Relaxed crystal structures

Cu3AsS4 (P-43m), relaxed in r2SCAN:
{"group": "P-43m", "cell": {"a": 5.259}, "sites": [["Cu", "3c", 0, 0.5, 0.5], ["As", "1a", 0, 0, 0], ["S", "4e", 0.2524, 0.2524, 0.2524]]}

LaPt3S4 (Pm-3n), relaxed in r2SCAN:
{"group": "Pm-3n", "cell": {"a": 6.732}, "sites": [["La", "2a", 0, 0, 0], ["Pt", "6d", 0.25, 0.5, 0], ["S", "8e", 0.25, 0.25, 0.25]]}

LaPd3S4 (Pm-3n), relaxed in r2SCAN:
{"group": "Pm-3n", "cell": {"a": 6.767}, "sites": [["La", "2a", 0, 0, 0], ["Pd", "6d", 0.25, 0.5, 0], ["S", "8e", 0.25, 0.25, 0.25]]}

Pa3NbS4 (Pm-3m), relaxed in r2SCAN:
{"group": "Pm-3m", "cell": {"a": 5.407}, "sites": [["Pa", "3c", 0, 0.5, 0.5], ["Nb", "1a", 0, 0, 0], ["S", "3d", 0.5, 0, 0], ["S", "1b", 0.5, 0.5, 0.5]]}

Pa3ZrS4 (Pm-3m), relaxed in r2SCAN:
{"group": "Pm-3m", "cell": {"a": 5.438}, "sites": [["Pa", "3c", 0, 0.5, 0.5], ["Zr", "1a", 0, 0, 0], ["S", "3d", 0.5, 0, 0], ["S", "1b", 0.5, 0.5, 0.5]]}

Pa3NbS4 (R-3m), relaxed in r2SCAN:
{"group": "R-3m", "cell": {"a": 3.944, "c": 35.106}, "sites": [["Nb", "3a", 0, 0, 0], ["Pa", "3b", 0, 0, 0.5], ["Pa", "6c", 0, 0, 0.2558], ["S", "6c", 0, 0, 0.3674], ["S", "6c", 0, 0, 0.122]]}

Pa3ZrS4 (R-3m), relaxed in r2SCAN:
{"group": "R-3m", "cell": {"a": 3.816, "c": 38.202}, "sites": [["Zr", "3a", 0, 0, 0], ["Pa", "3b", 0, 0, 0.5], ["Pa", "6c", 0, 0, 0.2526], ["S", "6c", 0, 0, 0.371], ["S", "6c", 0, 0, 0.1237]]}

Pa3HfS4 (Pm-3m), relaxed in r2SCAN:
{"group": "Pm-3m", "cell": {"a": 5.42}, "sites": [["Pa", "3c", 0, 0.5, 0.5], ["Hf", "1a", 0, 0, 0], ["S", "3d", 0.5, 0, 0], ["S", "1b", 0.5, 0.5, 0.5]]}

Pd3US4 (Pm-3n), relaxed in r2SCAN:
{"group": "Pm-3n", "cell": {"a": 6.686}, "sites": [["U", "2a", 0, 0, 0], ["Pd", "6d", 0.25, 0.5, 0], ["S", "8e", 0.25, 0.25, 0.25]]}

ThU3S4 (Pm-3m), relaxed in r2SCAN:
{"group": "Pm-3m", "cell": {"a": 5.653}, "sites": [["U", "3c", 0, 0.5, 0.5], ["Th", "1a", 0, 0, 0], ["S", "3d", 0.5, 0, 0], ["S", "1b", 0.5, 0.5, 0.5]]}

ScPa3S4 (Pm-3m), relaxed in r2SCAN:
{"group": "Pm-3m", "cell": {"a": 5.456}, "sites": [["Pa", "3c", 0, 0.5, 0.5], ["Sc", "1a", 0, 0, 0], ["S", "3d", 0.5, 0, 0], ["S", "1b", 0.5, 0.5, 0.5]]}
